Relaxed surfaces of Mn2C (Pnnm)

Miller indices refer to the conventional cell with roughly a = 4.8 Å, b = 4.3 Å, c = 2.8 Å. A slab's termination, or an adsorbate's site, needn't be the most stable one. Unless it was free, the lattice is the bulk crystal's, which may come from another functional.

A (110) slab (8 C and 16 Mn atoms, net moment 46.2 μB), relaxed in r2SCAN:
24
Lattice="2.92 0 0 0 6.5899 0 0 0 26.8052" pbc="T T F"
Mn 1.46 6.488 7.04
C 1.46 3.198 8.385
C 0 6.493 8.416
Mn 0 1.91 8.544
Mn 0 4.484 8.556
Mn 1.46 6.496 9.742
Mn 1.46 3.185 10.443
Mn 0 1.214 11.73
Mn 0 5.165 11.709
C 1.46 6.485 11.73
C 0 3.191 11.776
Mn 1.46 3.198 13.092
Mn 1.46 6.462 13.713
C 0 6.469 15.029
Mn 0 1.855 15.075
C 1.46 3.174 15.075
Mn 0 4.494 15.097
Mn 1.46 6.474 16.362
Mn 1.46 3.163 17.064
Mn 0 5.175 18.249
Mn 0 1.159 18.261
C 0 3.166 18.39
C 1.46 6.461 18.42
Mn 1.46 3.171 19.765

A (210) slab (20 C and 40 Mn atoms, net moment 114.3 μB), relaxed in r2SCAN:
60
Lattice="2.92 0 0 0 20.696 0 0 0 24.769" pbc="T T F"
C 0 0.06 7.495
Mn 0 8.538 7.921
Mn 1.46 3.451 8.041
Mn 1.46 13.88 8.006
Mn 0 18.959 7.983
C 1.46 7.232 8.122
C 1.46 17.671 8.145
Mn 1.46 0.727 8.307
Mn 1.46 11.003 8.25
Mn 0 6.025 8.562
Mn 0 16.445 8.569
C 0 4.148 9.2
C 0 14.552 9.18
Mn 0 12.672 9.967
Mn 0 2.328 10.071
Mn 1.46 7.669 10.124
Mn 1.46 18.04 10.172
C 1.46 1.026 10.29
C 1.46 11.365 10.264
Mn 1.46 4.656 10.446
Mn 1.46 15.028 10.431
Mn 0 10.056 10.473
Mn 0 20.41 10.607
C 0 8.224 11.314
C 0 18.573 11.397
Mn 0 6.381 12.115
Mn 0 16.726 12.14
Mn 1.46 1.418 12.241
Mn 1.46 11.775 12.176
C 1.46 5.078 12.384
C 1.46 15.426 12.384
Mn 1.46 8.738 12.528
Mn 0 14.127 12.629
Mn 1.46 19.077 12.593
Mn 0 3.776 12.654
C 0 12.279 13.372
C 0 1.933 13.455
Mn 0 10.442 14.162
Mn 0 0.101 14.296
Mn 1.46 5.501 14.323
Mn 1.46 15.825 14.338
C 1.46 9.13 14.479
C 1.46 19.487 14.505
Mn 1.46 2.487 14.645
Mn 1.46 12.812 14.597
Mn 0 7.828 14.698
Mn 0 18.18 14.802
C 0 6.009 15.569
C 0 16.3 15.589
Mn 0 4.132 16.207
Mn 0 14.408 16.2
Mn 1.46 9.43 16.462
Mn 1.46 19.85 16.519
C 1.46 2.925 16.647
C 1.46 13.181 16.624
Mn 1.46 6.706 16.728
Mn 0 1.618 16.848
Mn 0 11.893 16.786
Mn 1.46 16.973 16.763
C 0 10.096 17.274
